Relaxed structures: I41md TaP(001) on Cmcm SnSe(010)

8 cells of TaP(001) on 5 of SnSe(010), with [110] along [10-2]; the film is strained by +1.4% and +0.8% in the plane and −0.8% along its normal. The learned potential PET-MAD placed the film on the substrate, for up to three pairs of terminations. DFT then relaxed up to 6 Å on each side of the interface, with the rest of the substrate held and the rest of the film rigid, and the same atoms of each slab alone.

The interface (40 P, 40 Se, 40 Sn and 40 Ta atoms), relaxed in r2SCAN+rVV10:
160
Lattice="-8.4568 4.2553 0 -4.2284 -8.5105 0 0 0 48" pbc="T T F"
Sn -11.764 -4.422 6.607
Sn -7.536 -4.422 6.607
Sn -3.308 -4.422 6.607
Sn -7.536 -0.167 6.607
Sn -3.308 -0.167 6.607
Se -5.265 -6.454 6.853
Se -9.493 -2.199 6.853
Se -5.265 -2.199 6.853
Se -9.493 2.057 6.853
Se -5.265 2.057 6.853
Se -11.612 -4.332 9.308
Se -7.384 -4.332 9.308
Se -3.156 -4.332 9.308
Se -7.384 -0.076 9.308
Se -3.156 -0.076 9.308
Sn -5.438 -6.571 9.556
Sn -9.666 -2.316 9.556
Sn -5.438 -2.316 9.556
Sn -1.209 -2.316 9.556
Sn -5.438 1.939 9.556
Sn -7.4 -6.383 12.544
Sn -3.171 -6.383 12.544
Sn -7.4 -2.128 12.544
Sn -3.171 -2.128 12.544
Sn -7.4 2.128 12.544
Se -9.514 -4.255 12.79
Se -5.285 -4.255 12.79
Se -9.514 0 12.79
Se -5.285 0 12.79
Se -1.057 0 12.79
Se -7.4 -6.383 15.25
Se -3.171 -6.383 15.25
Se -7.4 -2.128 15.25
Se -3.171 -2.128 15.25
Se -7.4 2.128 15.25
Sn -9.514 -4.255 15.496
Sn -5.285 -4.255 15.496
Sn -9.514 0 15.496
Sn -5.285 0 15.496
Sn -1.057 0 15.496
Sn -11.628 -4.255 18.413
Sn -7.4 -4.255 18.413
Sn -3.171 -4.255 18.413
Sn -7.4 0 18.413
Sn -3.171 0 18.413
Se -5.285 -6.383 18.659
Se -9.514 -2.128 18.659
Se -5.285 -2.128 18.659
Se -1.057 -2.128 18.659
Se -5.286 2.128 18.659
Se -11.628 -4.255 21.118
Se -7.4 -4.255 21.118
Se -3.171 -4.255 21.118
Se -7.4 0 21.118
Se -3.171 0 21.118
Sn -5.285 -6.383 21.364
Sn -9.514 -2.128 21.364
Sn -5.285 -2.128 21.364
Sn -1.057 -2.128 21.364
Sn -5.286 2.128 21.364
Sn -7.282 -1.431 23.913
Sn -7.376 2.72 23.918
Sn -7.468 -5.74 23.98
Sn -3.244 -5.683 23.997
Se -5.229 0.317 24.389
Se -5.412 -3.876 24.517
Se -9.532 0.283 24.471
Sn -3.134 -1.589 24.572
Se -0.933 0.277 24.592
Se -9.546 -4.02 24.782
Sn -6.092 -3.668 27.13
Sn -9.681 -0.416 27.127
Sn -5.137 1.212 27.085
Sn -4.48 -8.347 27.155
Se -6.853 -6.546 27.172
Se -3.702 -5.463 27.167
Se -6.861 -1.197 27.21
Se -7.934 1.96 27.203
Sn -9.511 -3.893 27.528
Se -3.186 -1.706 27.583
Ta -7.421 -4.975 29.28
Ta -4.191 -3.823 29.26
Ta -11.591 -2.787 29.284
Ta -8.43 -1.777 29.337
Ta -5.251 -0.728 29.295
Ta -2.162 0.324 29.256
Ta -9.553 1.497 29.309
Ta -6.372 2.537 29.355
P -5.279 -6.004 30.177
P -6.319 -2.861 30.209
P -10.538 -0.67 30.185
P -7.406 0.379 30.196
P -4.262 1.433 30.185
P -8.482 3.625 30.21
P -9.511 -3.876 30.285
P -3.174 -1.753 30.341
Ta -6.874 -6.54 32.07
Ta -3.698 -5.463 32.072
Ta -11.12 -4.41 32.107
Ta -7.91 -3.336 32.109
Ta -4.777 -2.283 32.13
Ta -1.571 -1.207 32.131
Ta -8.992 -0.148 32.069
Ta -5.811 0.912 32.068
P -4.756 -7.58 33.023
P -8.985 -5.472 33.022
P -5.816 -4.421 33.021
P -2.647 -3.348 33.028
P -10.045 -2.275 33.023
P -6.88 -1.208 33.025
P -3.701 -0.142 33.028
P -7.923 1.974 33.024
Ta -5.286 -6 34.904
Ta -9.514 -3.873 34.904
Ta -6.343 -2.809 34.904
Ta -3.172 -1.745 34.904
Ta -10.572 -0.681 34.904
Ta -7.4 0.383 34.904
Ta -4.229 1.447 34.904
Ta -8.457 3.574 34.904
P -7.399 -4.937 35.83
P -4.228 -3.873 35.83
P -11.628 -2.81 35.83
P -8.457 -1.746 35.83
P -5.285 -0.682 35.83
P -2.114 0.382 35.83
P -9.514 1.446 35.83
P -6.342 2.51 35.83
Ta -4.753 -7.604 37.7
Ta -8.981 -5.476 37.7
Ta -5.81 -4.412 37.7
Ta -2.639 -3.349 37.7
Ta -10.038 -2.285 37.7
Ta -6.867 -1.221 37.7
Ta -3.696 -0.157 37.7
Ta -7.924 1.971 37.7
P -6.866 -6.54 38.647
P -3.695 -5.476 38.647
P -11.094 -4.412 38.647
P -7.923 -3.348 38.647
P -4.752 -2.284 38.647
P -1.58 -1.221 38.647
P -8.98 -0.157 38.647
P -5.809 0.907 38.647
Ta -7.391 -4.945 40.582
Ta -4.22 -3.881 40.582
Ta -11.619 -2.818 40.582
Ta -8.448 -1.754 40.582
Ta -5.277 -0.69 40.582
Ta -2.105 0.374 40.582
Ta -9.505 1.438 40.582
Ta -6.334 2.501 40.582
P -5.279 -6.01 41.471
P -9.508 -3.882 41.471
P -6.337 -2.818 41.471
P -3.165 -1.754 41.471
P -10.565 -0.691 41.471
P -7.394 0.373 41.471
P -4.222 1.437 41.471
P -8.451 3.565 41.471

The strained slab of I41md TaP(001) alone (40 P and 40 Ta atoms), relaxed in r2SCAN+rVV10:
80
Lattice="-8.4568 4.2553 0 -4.2284 -8.5105 0 0 0 25.6" pbc="T T F"
Ta -7.401 -4.931 6.699
Ta -4.229 -3.867 6.699
Ta -11.629 -2.804 6.699
Ta -8.457 -1.74 6.699
Ta -5.286 -0.676 6.699
Ta -2.114 0.388 6.699
Ta -9.515 1.452 6.699
Ta -6.343 2.516 6.699
P -5.286 -5.995 7.492
P -9.514 -3.867 7.493
P -6.343 -2.804 7.493
P -3.171 -1.739 7.493
P -10.571 -0.676 7.492
P -7.4 0.388 7.492
P -4.229 1.452 7.492
P -8.457 3.579 7.493
Ta -6.871 -6.527 9.389
Ta -3.7 -5.463 9.389
Ta -11.1 -4.4 9.389
Ta -7.928 -3.336 9.389
Ta -4.757 -2.272 9.389
Ta -1.586 -1.208 9.389
Ta -8.986 -0.144 9.389
Ta -5.814 0.92 9.389
P -4.757 -7.591 10.323
P -8.986 -5.463 10.323
P -5.814 -4.399 10.323
P -2.643 -3.336 10.323
P -10.043 -2.272 10.323
P -6.872 -1.208 10.323
P -3.7 -0.144 10.323
P -7.928 1.983 10.323
Ta -5.285 -5.995 12.197
Ta -9.514 -3.867 12.197
Ta -6.343 -2.804 12.197
Ta -3.171 -1.74 12.197
Ta -10.571 -0.676 12.197
Ta -7.4 0.388 12.197
Ta -4.228 1.452 12.197
Ta -8.457 3.579 12.197
P -7.399 -4.932 13.124
P -4.228 -3.868 13.124
P -11.627 -2.804 13.124
P -8.456 -1.741 13.124
P -5.285 -0.677 13.124
P -2.114 0.387 13.124
P -9.513 1.451 13.124
P -6.342 2.515 13.124
Ta -4.752 -7.599 14.994
Ta -8.981 -5.471 14.994
Ta -5.809 -4.407 14.994
Ta -2.638 -3.343 14.994
Ta -10.038 -2.28 14.994
Ta -6.867 -1.216 14.994
Ta -3.695 -0.152 14.994
Ta -7.924 1.976 14.994
P -6.865 -6.534 15.94
P -3.694 -5.471 15.94
P -11.094 -4.407 15.94
P -7.922 -3.343 15.94
P -4.751 -2.279 15.94
P -1.58 -1.215 15.94
P -8.979 -0.152 15.94
P -5.808 0.912 15.94
Ta -7.39 -4.94 17.875
Ta -4.219 -3.876 17.875
Ta -11.619 -2.812 17.875
Ta -8.448 -1.749 17.875
Ta -5.276 -0.685 17.875
Ta -2.105 0.379 17.875
Ta -9.505 1.443 17.875
Ta -6.333 2.507 17.875
P -5.279 -6.004 18.764
P -9.507 -3.877 18.764
P -6.336 -2.813 18.764
P -3.165 -1.749 18.764
P -10.564 -0.685 18.764
P -7.393 0.379 18.764
P -4.222 1.442 18.764
P -8.45 3.57 18.764
